Relaxed structures from a DFT study of these cases:
- H2 adsorbed on amorphous SiO2 with 4.1 OH per nm², carrying the product of O-H* + RuCp2 → O-Ru(C5H5)* + CpH
- the reaction Ru(C5H5)* + H2 → RuH(C5H5)* + H* (with that H on an atom that held the fragment) on amorphous SiO2 with 4.1 OH per nm², carrying the product of O-H* + RuCp2 → O-Ru(C5H5)* + CpH
- the reaction Ru(C5H5)* + H2 → RuH* + CpH on amorphous SiO2 with 4.1 OH per nm², carrying the product of O-H* + RuCp2 → O-Ru(C5H5)* + CpH

They can include metastable forms and reference structures, such as a clean host or a free molecule. Learned potentials proposed many of the starting structures, and made any amorphous part.

A slab (C5H16O60RuSi29), relaxed in r2SCAN+rVV10 with the first 34 atoms held:
111
Lattice="12.0481 0 0 -0.1842 12.0409 0 0 0 27.5" pbc="T T F"
H 6.495 8.504 6
H 1.397 2.37 6.221
H 5.891 4.253 6.189
H 11.44 11.547 6.236
O 0.269 11.59 6.618
O 0.771 2.226 6.933
O 8.161 3.645 7.092
H 10.634 4.226 7.212
Si 6.606 3.958 7.436
Si 6.571 8.685 7.449
Si 0.771 0.764 7.654
O 7.192 10.182 7.744
H 2.94 4.14 7.884
Si 9.444 3.98 8.027
O 5.941 2.668 8.148
O 7.549 7.546 8.092
O 5.076 8.57 8.086
O 2.237 0.405 8.21
O 6.488 5.182 8.481
O 9.145 0.083 8.704
O 11.695 0.874 8.784
O 9.067 5.368 8.81
O 3.884 10.753 8.875
O 9.703 2.679 8.951
Si 7.654 6.183 8.968
Si 7.948 10.878 9
Si 3.326 0.06 9.346
Si 10.2 1.178 9.301
Si 4.285 9.267 9.312
O 8.806 9.659 9.647
O 2.968 8.441 9.835
O 6.863 11.426 10.101
O 5.329 9.28 10.562
O 2.308 11.819 10.685
Si 3.018 4.296 9.331
O 3.014 5.892 9.467
O 4.468 1.166 9.66
Si 5.365 2.514 9.664
O 4.387 3.748 9.99
O 1.813 3.589 10.154
O 7.336 6.407 10.545
Si 2.843 7.022 10.576
O 6.54 2.621 10.784
O 10.375 1.102 10.899
Si 9.19 9.478 11.22
O 1.399 6.787 11.281
O 10.674 10.005 11.51
O 11.744 3.286 11.558
O 4.122 7.036 11.59
O 9.058 3.198 11.734
Si 1.31 3.315 11.672
O 9.006 7.963 11.722
Si 7.113 11.504 11.706
Si 10.461 2.375 11.905
Si 4.961 8.407 11.911
O 8.006 0.867 11.993
Si 7.634 2.435 11.968
Si 7.663 7.084 11.973
Si 2.008 0.285 12.139
O 8.158 10.353 12.103
O 1.963 1.92 12.222
O 0.33 11.795 12.366
O 6.404 7.99 12.481
O 1.712 4.578 12.642
Si 1.174 6.118 12.749
O 5.868 11.397 12.738
Si 11.428 10.584 12.816
O 3.992 9.272 12.863
O 7.941 6.087 13.215
O 11.707 6.131 13.349
O 2.758 11.626 13.268
O 10.699 1.849 13.404
O 0.238 9.33 13.369
O 7.146 2.764 13.465
O 1.957 7.178 13.715
H 4.639 5.517 13.822
O 10.38 11.234 13.888
Si 3.376 10.29 13.962
H 4.236 2.895 14.355
Si 1.171 8.46 14.374
Si 5.935 11.386 14.392
Si 10.296 0.703 14.468
O 8.726 0.923 14.783
C 4.473 5.091 14.801
Si 8.184 6.569 14.765
H 8.034 10.753 14.784
Si 7.411 1.921 14.867
Si 11.26 6.532 14.879
O 9.736 7.022 14.869
O 2.299 9.493 14.887
O 7.141 10.412 14.902
O 4.571 10.734 14.938
O 6.195 0.841 14.961
H 7.204 8.64 15.048
C 4.256 3.692 15.084
O 7.188 7.698 15.291
O 0.151 7.763 15.431
O 11.219 0.807 15.791
H 8.37 4.458 15.78
O 11.451 5.212 15.808
O 7.91 5.33 15.8
Ru 5.998 4.352 16.028
C 4.438 5.809 16.036
O 7.52 2.933 16.072
H 4.616 6.866 16.159
H 11.183 1.623 16.295
C 4.112 3.543 16.497
H 11.798 5.344 16.692
H 3.964 2.615 17.028
C 4.254 4.852 17.082
H 4.249 5.071 18.139

A slab (C5H18O60RuSi29), relaxed in r2SCAN+rVV10 with the first 34 atoms held:
113
Lattice="12.0481 0 0 -0.1842 12.0409 0 0 0 27.5" pbc="T T F"
H 6.495 8.504 6
H 1.397 2.37 6.221
H 5.891 4.253 6.189
H 11.44 11.547 6.236
O 0.269 11.59 6.618
O 0.771 2.226 6.933
O 8.161 3.645 7.092
H 10.634 4.226 7.212
Si 6.606 3.958 7.436
Si 6.571 8.685 7.449
Si 0.771 0.764 7.654
O 7.192 10.182 7.744
H 2.94 4.14 7.884
Si 9.444 3.98 8.027
O 5.941 2.668 8.148
O 7.549 7.546 8.092
O 5.076 8.57 8.086
O 2.237 0.405 8.21
O 6.488 5.182 8.481
O 9.145 0.083 8.704
O 11.695 0.874 8.784
O 9.067 5.368 8.81
O 3.884 10.753 8.875
O 9.703 2.679 8.951
Si 7.654 6.183 8.968
Si 7.948 10.878 9
Si 3.326 0.06 9.346
Si 10.2 1.178 9.301
Si 4.285 9.267 9.312
O 8.806 9.659 9.647
O 2.968 8.441 9.835
O 6.863 11.426 10.101
O 5.329 9.28 10.562
O 2.308 11.819 10.685
Si 3.023 4.297 9.331
O 3.017 5.893 9.464
O 4.467 1.167 9.659
Si 5.365 2.513 9.662
O 4.394 3.752 9.991
O 1.821 3.587 10.155
O 7.34 6.405 10.547
Si 2.843 7.021 10.576
O 6.547 2.614 10.773
O 10.377 1.105 10.899
Si 9.186 9.478 11.222
O 1.399 6.78 11.278
O 11.75 3.291 11.546
O 10.666 10.014 11.52
O 4.123 7.035 11.588
O 9.061 3.199 11.73
Si 1.316 3.316 11.672
O 9.008 7.962 11.723
Si 7.111 11.505 11.704
Si 10.467 2.383 11.899
Si 4.962 8.403 11.91
O 8.011 0.864 11.998
Si 7.638 2.433 11.959
Si 7.666 7.08 11.978
Si 2.008 0.284 12.14
O 8.149 10.348 12.104
O 1.964 1.918 12.223
O 0.329 11.798 12.373
O 6.404 7.985 12.48
O 1.72 4.576 12.642
O 5.862 11.402 12.73
Si 1.18 6.116 12.751
Si 11.415 10.598 12.827
O 3.997 9.268 12.868
O 7.941 6.085 13.221
H 5.232 4.767 13.311
O 2.761 11.624 13.267
O 10.711 1.866 13.4
O 7.128 2.775 13.443
O 11.717 6.111 13.359
O 0.218 9.344 13.391
O 1.952 7.192 13.706
O 10.359 11.261 13.889
Si 3.379 10.287 13.964
C 4.794 4.733 14.296
Si 1.161 8.463 14.379
Si 5.939 11.394 14.384
Si 10.294 0.734 14.472
H 4.357 2.557 14.595
H 8.052 10.762 14.724
O 8.733 0.99 14.802
Si 8.179 6.561 14.779
O 6.198 0.852 14.946
Si 7.395 1.957 14.855
Si 11.256 6.515 14.882
O 9.734 7.013 14.885
O 2.298 9.494 14.886
O 7.159 10.437 14.888
O 4.579 10.736 14.935
C 4.295 3.571 14.962
H 4.85 6.879 14.99
H 7.252 8.669 15.03
C 4.56 5.855 15.173
O 7.209 7.729 15.276
O 0.145 7.753 15.43
O 11.23 0.828 15.787
H 8.139 4.387 15.765
O 11.463 5.184 15.791
O 7.87 5.354 15.824
O 7.437 2.987 16.046
Ru 5.846 4.463 16.142
C 3.766 3.952 16.23
H 11.225 1.655 16.273
C 3.921 5.378 16.349
H 11.311 5.275 16.734
H 3.315 3.291 16.952
H 3.633 5.981 17.196
H 6.176 4.964 17.819
H 6.255 4.137 17.87

A slab (C5H18O60RuSi29), relaxed in r2SCAN+rVV10 with the first 34 atoms held:
113
Lattice="12.0481 0 0 -0.1842 12.0409 0 0 0 27.5" pbc="T T F"
H 6.495 8.504 6
H 1.397 2.37 6.221
H 5.891 4.253 6.189
H 11.44 11.547 6.236
O 0.269 11.59 6.618
O 0.771 2.226 6.933
O 8.161 3.645 7.092
H 10.634 4.226 7.212
Si 6.606 3.958 7.436
Si 6.571 8.685 7.449
Si 0.771 0.764 7.654
O 7.192 10.182 7.744
H 2.94 4.14 7.884
Si 9.444 3.98 8.027
O 5.941 2.668 8.148
O 7.549 7.546 8.092
O 5.076 8.57 8.086
O 2.237 0.405 8.21
O 6.488 5.182 8.481
O 9.145 0.083 8.704
O 11.695 0.874 8.784
O 9.067 5.368 8.81
O 3.884 10.753 8.875
O 9.703 2.679 8.951
Si 7.654 6.183 8.968
Si 7.948 10.878 9
Si 3.326 0.06 9.346
Si 10.2 1.178 9.301
Si 4.285 9.267 9.312
O 8.806 9.659 9.647
O 2.968 8.441 9.835
O 6.863 11.426 10.101
O 5.329 9.28 10.562
O 2.308 11.819 10.685
Si 3.037 4.287 9.322
O 3.078 5.886 9.426
O 4.471 1.159 9.656
Si 5.369 2.503 9.66
O 4.396 3.735 10.002
O 1.821 3.583 10.129
O 7.345 6.411 10.549
Si 2.866 7.006 10.535
O 6.556 2.595 10.761
O 10.365 1.107 10.902
O 1.396 6.749 11.17
Si 9.163 9.489 11.229
O 11.755 3.281 11.536
O 10.623 10.065 11.54
Si 1.322 3.305 11.648
O 4.124 7.025 11.574
O 9.05 3.2 11.718
O 9.013 7.969 11.722
Si 7.083 11.508 11.709
Si 10.459 2.391 11.898
Si 4.971 8.389 11.91
O 7.994 0.859 12.035
Si 7.632 2.433 11.961
Si 7.69 7.067 11.987
Si 1.983 0.274 12.134
O 8.097 10.329 12.109
O 1.968 1.912 12.211
O 0.294 11.822 12.378
O 6.398 7.935 12.511
O 1.751 4.578 12.591
Si 1.17 6.109 12.641
O 5.814 11.411 12.711
O 4.011 9.24 12.886
Si 11.35 10.653 12.857
H 5.101 4.729 13.126
O 8.023 6.049 13.197
O 11.712 6.065 13.235
O 2.714 11.581 13.255
O 10.678 1.906 13.411
O 7.093 2.816 13.424
O 0.118 9.389 13.449
O 1.896 7.218 13.597
O 10.288 11.335 13.899
Si 3.337 10.253 13.961
C 4.609 4.692 14.086
Si 1.079 8.438 14.341
H 4.242 2.504 14.397
Si 5.877 11.41 14.369
Si 10.232 0.805 14.505
C 4.118 3.52 14.742
H 4.516 6.852 14.732
H 7.981 10.651 14.672
Si 8.367 6.412 14.762
O 6.139 0.876 14.905
O 8.688 1.12 14.865
Si 7.304 2.017 14.857
C 4.285 5.816 14.93
Si 11.474 6.198 14.864
H 7.425 8.556 14.903
O 2.251 9.435 14.86
O 7.067 10.436 14.89
O 4.515 10.755 14.932
O 9.909 6.089 15.11
O 8.167 7.966 15.085
O 0.095 7.627 15.354
H 1.07 4.924 15.715
O 0.11 4.961 15.661
O 11.182 0.881 15.81
O 7.526 5.447 15.771
H 7.826 4.482 15.87
O 7.2 3.064 16.036
C 3.496 3.895 15.97
Ru 5.553 4.492 15.987
C 3.596 5.332 16.079
H 11.147 1.682 16.338
H 3.037 3.225 16.681
H 3.247 5.936 16.904
H 5.889 4.202 17.75
H 5.798 5.019 17.685

A slab (C5H16O60RuSi29), relaxed in r2SCAN+rVV10 with the first 34 atoms held:
111
Lattice="12.0481 0 0 -0.1842 12.0409 0 0 0 27.5" pbc="T T F"
H 6.495 8.504 6
H 1.397 2.37 6.221
H 5.891 4.253 6.189
H 11.44 11.547 6.236
O 0.269 11.59 6.618
O 0.771 2.226 6.933
O 8.161 3.645 7.092
H 10.634 4.226 7.212
Si 6.606 3.958 7.436
Si 6.571 8.685 7.449
Si 0.771 0.764 7.654
O 7.192 10.182 7.744
H 2.94 4.14 7.884
Si 9.444 3.98 8.027
O 5.941 2.668 8.148
O 7.549 7.546 8.092
O 5.076 8.57 8.086
O 2.237 0.405 8.21
O 6.488 5.182 8.481
O 9.145 0.083 8.704
O 11.695 0.874 8.784
O 9.067 5.368 8.81
O 3.884 10.753 8.875
O 9.703 2.679 8.951
Si 7.654 6.183 8.968
Si 7.948 10.878 9
Si 3.326 0.06 9.346
Si 10.2 1.178 9.301
Si 4.285 9.267 9.312
O 8.806 9.659 9.647
O 2.968 8.441 9.835
O 6.863 11.426 10.101
O 5.329 9.28 10.562
O 2.308 11.819 10.685
Si 3.018 4.296 9.331
O 3.014 5.892 9.469
O 4.468 1.166 9.66
Si 5.365 2.514 9.664
O 4.388 3.749 9.99
O 1.814 3.589 10.155
O 7.337 6.407 10.545
Si 2.842 7.023 10.578
O 6.541 2.62 10.783
O 10.376 1.102 10.899
Si 9.189 9.478 11.22
O 1.399 6.787 11.283
O 10.674 10.004 11.509
O 11.745 3.287 11.558
O 4.122 7.038 11.592
O 9.06 3.198 11.735
Si 1.311 3.315 11.673
O 9.006 7.962 11.721
Si 7.114 11.505 11.706
Si 10.462 2.375 11.905
Si 4.962 8.408 11.912
O 8.01 0.867 11.988
Si 7.636 2.434 11.967
Si 7.663 7.083 11.972
Si 2.009 0.285 12.139
O 8.158 10.352 12.104
O 1.964 1.92 12.222
O 0.331 11.795 12.365
O 6.404 7.99 12.48
O 1.713 4.577 12.643
O 5.87 11.402 12.74
Si 1.174 6.118 12.752
Si 11.43 10.582 12.814
O 3.994 9.274 12.865
O 7.941 6.088 13.216
O 2.758 11.626 13.268
O 10.702 1.848 13.404
O 11.707 6.128 13.351
O 0.242 9.329 13.365
O 7.146 2.761 13.463
O 1.957 7.178 13.718
H 4.67 5.605 13.847
O 10.381 11.232 13.887
Si 3.377 10.291 13.963
H 4.276 2.961 14.266
Si 1.171 8.46 14.375
Si 5.935 11.389 14.395
Si 10.297 0.701 14.466
O 8.727 0.92 14.777
C 4.494 5.138 14.806
Si 8.183 6.574 14.764
H 8.034 10.742 14.77
Si 7.415 1.921 14.866
Si 11.252 6.539 14.875
O 9.731 7.045 14.862
O 2.3 9.494 14.887
O 7.139 10.411 14.902
O 4.57 10.738 14.939
O 6.197 0.844 14.966
C 4.281 3.728 15.028
H 7.193 8.638 15.052
O 7.178 7.695 15.291
O 0.146 7.766 15.429
O 11.219 0.805 15.79
H 8.378 4.46 15.774
O 11.434 5.214 15.798
O 7.922 5.334 15.802
Ru 6.007 4.352 16.021
O 7.533 2.936 16.067
C 4.441 5.802 16.069
H 4.609 6.855 16.238
H 11.196 1.625 16.286
C 4.119 3.518 16.431
H 11.631 5.348 16.727
H 3.97 2.568 16.92
C 4.248 4.801 17.071
H 4.227 4.975 18.137

A slab (C5H16O60RuSi29), relaxed in r2SCAN+rVV10 with the first 34 atoms held:
111
Lattice="12.0481 0 0 -0.1842 12.0409 0 0 0 27.5" pbc="T T F"
H 6.495 8.504 6
H 1.397 2.37 6.221
H 5.891 4.253 6.189
H 11.44 11.547 6.236
O 0.269 11.59 6.618
O 0.771 2.226 6.933
O 8.161 3.645 7.092
H 10.634 4.226 7.212
Si 6.606 3.958 7.436
Si 6.571 8.685 7.449
Si 0.771 0.764 7.654
O 7.192 10.182 7.744
H 2.94 4.14 7.884
Si 9.444 3.98 8.027
O 5.941 2.668 8.148
O 7.549 7.546 8.092
O 5.076 8.57 8.086
O 2.237 0.405 8.21
O 6.488 5.182 8.481
O 9.145 0.083 8.704
O 11.695 0.874 8.784
O 9.067 5.368 8.81
O 3.884 10.753 8.875
O 9.703 2.679 8.951
Si 7.654 6.183 8.968
Si 7.948 10.878 9
Si 3.326 0.06 9.346
Si 10.2 1.178 9.301
Si 4.285 9.267 9.312
O 8.806 9.659 9.647
O 2.968 8.441 9.835
O 6.863 11.426 10.101
O 5.329 9.28 10.562
O 2.308 11.819 10.685
Si 3.019 4.296 9.33
O 3.013 5.892 9.467
O 4.468 1.166 9.66
Si 5.365 2.514 9.664
O 4.389 3.749 9.991
O 1.814 3.588 10.154
O 7.338 6.406 10.546
Si 2.842 7.022 10.576
O 6.542 2.62 10.781
O 10.376 1.103 10.899
Si 9.19 9.479 11.22
O 1.399 6.785 11.281
O 10.673 10.006 11.512
O 11.745 3.288 11.556
O 4.123 7.035 11.588
O 9.059 3.199 11.735
Si 1.311 3.315 11.672
O 9.007 7.963 11.72
Si 7.113 11.504 11.706
Si 10.462 2.377 11.904
Si 4.961 8.405 11.911
O 8.009 0.866 11.991
Si 7.634 2.434 11.966
Si 7.665 7.084 11.973
Si 2.009 0.285 12.139
O 8.157 10.352 12.103
O 1.963 1.919 12.222
O 0.332 11.794 12.369
O 6.404 7.989 12.48
O 1.716 4.577 12.641
O 5.869 11.4 12.738
Si 1.177 6.117 12.751
Si 11.427 10.585 12.818
O 3.993 9.272 12.863
O 7.944 6.091 13.218
O 2.762 11.627 13.268
O 10.703 1.853 13.404
O 11.711 6.123 13.354
O 0.235 9.331 13.373
O 7.139 2.763 13.46
H 4.69 5.215 13.611
O 1.958 7.182 13.713
O 10.375 11.238 13.887
Si 3.378 10.29 13.962
Si 1.171 8.461 14.375
Si 5.938 11.387 14.392
Si 10.296 0.708 14.468
H 4.208 2.711 14.528
C 4.498 4.944 14.64
O 8.728 0.936 14.785
Si 8.188 6.581 14.766
H 8.041 10.76 14.778
Si 7.408 1.928 14.865
Si 11.258 6.534 14.878
O 9.738 7.04 14.867
O 2.3 9.495 14.886
O 7.148 10.418 14.9
O 4.575 10.732 14.937
O 6.198 0.842 14.964
H 7.217 8.656 15.048
C 4.239 3.61 15.126
O 7.195 7.713 15.288
O 0.151 7.763 15.431
H 4.659 6.904 15.719
O 11.222 0.807 15.789
H 8.361 4.467 15.783
O 11.442 5.208 15.799
O 7.913 5.346 15.806
C 4.459 5.844 15.753
Ru 5.988 4.373 15.983
O 7.509 2.949 16.063
H 11.207 1.628 16.284
C 4.08 3.683 16.541
H 11.601 5.342 16.735
C 4.238 5.065 16.926
H 3.907 2.851 17.206
H 4.22 5.443 17.937

A slab (C5H18O60RuSi29), relaxed in r2SCAN+rVV10 with the first 34 atoms held:
113
Lattice="12.0481 0 0 -0.1842 12.0409 0 0 0 27.5" pbc="T T F"
H 6.495 8.504 6
H 1.397 2.37 6.221
H 5.891 4.253 6.189
H 11.44 11.547 6.236
O 0.269 11.59 6.618
O 0.771 2.226 6.933
O 8.161 3.645 7.092
H 10.634 4.226 7.212
Si 6.606 3.958 7.436
Si 6.571 8.685 7.449
Si 0.771 0.764 7.654
O 7.192 10.182 7.744
H 2.94 4.14 7.884
Si 9.444 3.98 8.027
O 5.941 2.668 8.148
O 7.549 7.546 8.092
O 5.076 8.57 8.086
O 2.237 0.405 8.21
O 6.488 5.182 8.481
O 9.145 0.083 8.704
O 11.695 0.874 8.784
O 9.067 5.368 8.81
O 3.884 10.753 8.875
O 9.703 2.679 8.951
Si 7.654 6.183 8.968
Si 7.948 10.878 9
Si 3.326 0.06 9.346
Si 10.2 1.178 9.301
Si 4.285 9.267 9.312
O 8.806 9.659 9.647
O 2.968 8.441 9.835
O 6.863 11.426 10.101
O 5.329 9.28 10.562
O 2.308 11.819 10.685
Si 3.022 4.297 9.33
O 3.015 5.892 9.465
O 4.467 1.167 9.66
Si 5.365 2.513 9.662
O 4.393 3.752 9.991
O 1.82 3.586 10.154
O 7.34 6.406 10.547
Si 2.842 7.022 10.576
O 6.547 2.616 10.774
O 10.377 1.105 10.899
Si 9.187 9.479 11.222
O 1.399 6.782 11.281
O 11.75 3.291 11.549
O 10.667 10.014 11.519
O 4.122 7.035 11.588
O 9.061 3.2 11.729
Si 1.317 3.316 11.672
O 9.008 7.962 11.724
Si 7.111 11.505 11.705
Si 10.467 2.383 11.899
Si 4.962 8.403 11.91
O 8.012 0.865 11.995
Si 7.639 2.434 11.959
Si 7.667 7.081 11.977
Si 2.008 0.284 12.14
O 8.15 10.349 12.104
O 1.965 1.918 12.223
O 0.329 11.798 12.372
O 6.404 7.985 12.48
O 1.722 4.576 12.642
O 5.863 11.404 12.732
Si 1.181 6.115 12.752
Si 11.418 10.596 12.825
O 3.998 9.269 12.869
O 7.942 6.085 13.22
H 5.241 4.772 13.322
O 2.76 11.624 13.267
O 10.709 1.865 13.401
O 7.131 2.774 13.444
O 11.719 6.108 13.361
O 0.222 9.342 13.386
O 1.954 7.19 13.709
O 10.365 11.257 13.89
Si 3.378 10.288 13.963
C 4.798 4.731 14.306
Si 1.162 8.462 14.377
Si 5.937 11.396 14.387
Si 10.294 0.73 14.47
H 4.327 2.555 14.571
O 8.73 0.977 14.795
Si 8.177 6.558 14.779
H 8.047 10.78 14.757
O 6.197 0.854 14.949
Si 7.398 1.954 14.855
Si 11.259 6.512 14.884
O 9.735 7.001 14.893
O 2.297 9.493 14.886
O 7.156 10.438 14.893
O 4.576 10.739 14.935
C 4.285 3.565 14.954
H 4.886 6.864 15.031
H 7.255 8.67 15.027
C 4.574 5.843 15.197
O 7.21 7.73 15.274
O 0.143 7.755 15.428
O 11.225 0.828 15.789
H 8.133 4.386 15.764
O 11.477 5.182 15.794
O 7.854 5.351 15.819
O 7.456 2.98 16.049
C 3.756 3.941 16.222
Ru 5.844 4.427 16.152
H 11.218 1.656 16.272
C 3.928 5.363 16.366
H 11.312 5.27 16.735
H 3.301 3.274 16.938
H 3.641 5.96 17.218
H 5.97 3.952 17.847
H 6.364 4.691 17.854

A slab (C5H18O60RuSi29), relaxed in r2SCAN+rVV10 with the first 34 atoms held:
113
Lattice="12.0481 0 0 -0.1842 12.0409 0 0 0 27.5" pbc="T T F"
H 6.495 8.504 6
H 1.397 2.37 6.221
H 5.891 4.253 6.189
H 11.44 11.547 6.236
O 0.269 11.59 6.618
O 0.771 2.226 6.933
O 8.161 3.645 7.092
H 10.634 4.226 7.212
Si 6.606 3.958 7.436
Si 6.571 8.685 7.449
Si 0.771 0.764 7.654
O 7.192 10.182 7.744
H 2.94 4.14 7.884
Si 9.444 3.98 8.027
O 5.941 2.668 8.148
O 7.549 7.546 8.092
O 5.076 8.57 8.086
O 2.237 0.405 8.21
O 6.488 5.182 8.481
O 9.145 0.083 8.704
O 11.695 0.874 8.784
O 9.067 5.368 8.81
O 3.884 10.753 8.875
O 9.703 2.679 8.951
Si 7.654 6.183 8.968
Si 7.948 10.878 9
Si 3.326 0.06 9.346
Si 10.2 1.178 9.301
Si 4.285 9.267 9.312
O 8.806 9.659 9.647
O 2.968 8.441 9.835
O 6.863 11.426 10.101
O 5.329 9.28 10.562
O 2.308 11.819 10.685
Si 3.036 4.287 9.322
O 3.075 5.885 9.428
O 4.471 1.159 9.657
Si 5.369 2.503 9.661
O 4.395 3.736 10.002
O 1.82 3.582 10.129
O 7.344 6.412 10.549
Si 2.866 7.007 10.536
O 6.555 2.597 10.763
O 10.365 1.107 10.902
O 1.397 6.752 11.175
Si 9.164 9.489 11.229
O 11.754 3.28 11.537
O 10.624 10.063 11.538
Si 1.321 3.304 11.649
O 4.125 7.025 11.574
O 9.05 3.199 11.719
O 9.013 7.969 11.722
Si 7.083 11.508 11.709
Si 10.459 2.389 11.898
Si 4.97 8.389 11.91
O 7.993 0.859 12.033
Si 7.632 2.433 11.963
Si 7.69 7.068 11.986
Si 1.983 0.274 12.134
O 8.099 10.33 12.109
O 1.968 1.911 12.211
O 0.294 11.821 12.377
O 6.399 7.936 12.511
O 1.751 4.577 12.592
Si 1.171 6.107 12.644
O 5.815 11.411 12.712
O 4.01 9.241 12.886
Si 11.353 10.649 12.855
H 5.109 4.737 13.149
O 8.022 6.048 13.194
O 11.711 6.067 13.234
O 2.713 11.581 13.256
O 10.679 1.903 13.411
O 7.096 2.814 13.427
O 0.124 9.385 13.442
O 1.899 7.212 13.605
O 10.293 11.33 13.9
Si 3.337 10.253 13.961
C 4.612 4.691 14.106
Si 1.08 8.436 14.341
H 4.217 2.501 14.378
Si 5.877 11.41 14.37
Si 10.234 0.799 14.504
C 4.11 3.513 14.742
H 7.979 10.655 14.684
Si 8.362 6.409 14.76
H 4.549 6.84 14.79
O 6.14 0.876 14.908
O 8.688 1.108 14.86
Si 7.309 2.012 14.859
Si 11.47 6.2 14.863
H 7.421 8.556 14.901
O 2.251 9.435 14.861
O 7.065 10.434 14.891
O 4.514 10.756 14.932
C 4.299 5.804 14.968
O 9.905 6.089 15.108
O 8.158 7.961 15.089
O 0.09 7.63 15.353
H 1.068 4.949 15.738
O 0.109 4.965 15.659
O 11.181 0.879 15.811
O 7.52 5.439 15.763
H 7.823 4.474 15.862
O 7.219 3.055 16.043
C 3.493 3.88 15.974
Ru 5.555 4.457 16.008
C 3.606 5.315 16.11
H 11.144 1.681 16.337
H 3.03 3.203 16.676
H 3.257 5.91 16.942
H 5.608 4.041 17.731
H 6.013 4.767 17.732

A slab (C5H16O60RuSi29), relaxed in r2SCAN+rVV10 with the first 34 atoms held:
111
Lattice="12.0481 0 0 -0.1842 12.0409 0 0 0 27.5" pbc="T T F"
H 6.495 8.504 6
H 1.397 2.37 6.221
H 5.891 4.253 6.189
H 11.44 11.547 6.236
O 0.269 11.59 6.618
O 0.771 2.226 6.933
O 8.161 3.645 7.092
H 10.634 4.226 7.212
Si 6.606 3.958 7.436
Si 6.571 8.685 7.449
Si 0.771 0.764 7.654
O 7.192 10.182 7.744
H 2.94 4.14 7.884
Si 9.444 3.98 8.027
O 5.941 2.668 8.148
O 7.549 7.546 8.092
O 5.076 8.57 8.086
O 2.237 0.405 8.21
O 6.488 5.182 8.481
O 9.145 0.083 8.704
O 11.695 0.874 8.784
O 9.067 5.368 8.81
O 3.884 10.753 8.875
O 9.703 2.679 8.951
Si 7.654 6.183 8.968
Si 7.948 10.878 9
Si 3.326 0.06 9.346
Si 10.2 1.178 9.301
Si 4.285 9.267 9.312
O 8.806 9.659 9.647
O 2.968 8.441 9.835
O 6.863 11.426 10.101
O 5.329 9.28 10.562
O 2.308 11.819 10.685
Si 3.019 4.296 9.331
O 3.013 5.892 9.468
O 4.468 1.166 9.66
Si 5.365 2.514 9.664
O 4.389 3.75 9.991
O 1.814 3.587 10.154
O 7.338 6.406 10.546
Si 2.842 7.022 10.576
O 6.543 2.62 10.78
O 10.377 1.104 10.899
Si 9.19 9.479 11.22
O 1.399 6.787 11.282
O 10.673 10.007 11.512
O 11.745 3.289 11.556
O 4.122 7.036 11.59
O 9.059 3.199 11.735
Si 1.311 3.315 11.672
O 9.007 7.963 11.72
Si 7.114 11.505 11.706
Si 10.463 2.378 11.904
Si 4.962 8.405 11.911
O 8.011 0.867 11.99
Si 7.635 2.434 11.965
Si 7.665 7.084 11.973
Si 2.009 0.285 12.139
O 8.157 10.352 12.103
O 1.963 1.919 12.222
O 0.332 11.794 12.369
O 6.405 7.989 12.48
O 1.717 4.577 12.64
O 5.87 11.402 12.739
Si 1.177 6.117 12.751
Si 11.427 10.585 12.818
O 3.994 9.272 12.864
O 7.946 6.091 13.218
O 2.762 11.627 13.268
O 10.703 1.853 13.403
O 11.712 6.123 13.354
O 0.235 9.33 13.373
O 7.139 2.762 13.459
H 4.674 5.252 13.642
O 1.958 7.181 13.714
O 10.376 11.238 13.888
Si 3.379 10.29 13.962
Si 1.171 8.461 14.376
Si 5.938 11.388 14.393
Si 10.297 0.708 14.467
H 4.21 2.729 14.514
C 4.489 4.961 14.667
O 8.729 0.934 14.783
Si 8.188 6.58 14.766
H 8.04 10.757 14.775
Si 7.41 1.928 14.865
Si 11.258 6.533 14.879
O 9.738 7.04 14.869
O 2.3 9.495 14.886
O 7.147 10.416 14.9
O 4.574 10.734 14.937
O 6.199 0.842 14.966
H 7.215 8.655 15.048
C 4.241 3.616 15.129
O 7.194 7.711 15.288
O 0.151 7.762 15.431
O 11.223 0.81 15.788
H 8.358 4.462 15.781
O 11.444 5.206 15.799
O 7.914 5.344 15.805
C 4.454 5.838 15.796
H 4.649 6.9 15.781
Ru 5.99 4.371 15.992
O 7.514 2.949 16.062
H 11.216 1.637 16.274
C 4.089 3.661 16.546
H 11.593 5.34 16.737
C 4.243 5.035 16.955
H 3.924 2.815 17.196
H 4.231 5.394 17.974
